Relaxed structures: CaI2 on InSe

In the stack, the two sheets are strained by up to about 3% to share a cell.

The stack (Ca7I14In18Se18), relaxed in r2SCAN+rVV10:
57
Lattice="11.946 0 0 -5.973 10.3455 0 0 0 26.5908" pbc="T T F"
Se -0.001 2.301 6.985
Se 3.982 2.3 6.985
Se 7.963 2.299 6.985
Se -1.99 5.748 6.985
Se 1.99 5.747 6.985
Se 5.974 5.746 6.985
Se -3.98 9.196 6.985
Se 0 9.195 6.985
Se 3.98 9.194 6.985
In 0 0 8.271
In 3.983 0.001 8.277
In 7.964 0 8.278
In -1.992 3.449 8.278
In 1.99 3.449 8.278
In 5.973 3.448 8.278
In -3.981 6.897 8.277
In 0 6.897 8.278
In 3.982 6.896 8.277
In -0.002 0.003 11.047
In 3.989 0.004 11.06
In 7.959 0 11.063
In 5.974 3.446 11.064
In 1.991 3.451 11.064
In 9.95 3.452 11.063
In -3.978 6.894 11.059
In 0.001 6.897 11.067
In 3.98 6.889 11.059
Se -0.011 2.296 12.348
Se -3.982 9.205 12.333
Se 3.986 9.185 12.338
Se 3.977 2.303 12.362
Se 7.963 2.295 12.364
Se 1.992 5.745 12.365
Se -1.989 5.752 12.364
Se 5.982 5.75 12.353
Se 0 9.197 12.364
I 5.433 1.153 16.043
I 8.842 4.112 16.044
I 0.308 7.066 16.041
I 1.175 2.636 16.057
I 4.567 5.589 16.052
I -3.957 8.534 16.075
I 3.721 10.035 16.068
Ca 0.31 0.171 17.819
Ca 7.989 1.649 17.816
Ca 3.724 3.126 17.816
Ca -0.543 4.605 17.815
Ca 7.136 6.079 17.817
Ca 2.868 7.559 17.816
Ca -1.395 9.038 17.816
I 2.871 0.663 19.578
I 10.55 2.142 19.577
I 6.283 3.619 19.577
I 2.016 5.097 19.579
I -2.249 6.573 19.578
I 5.429 8.052 19.577
I 1.163 9.53 19.578
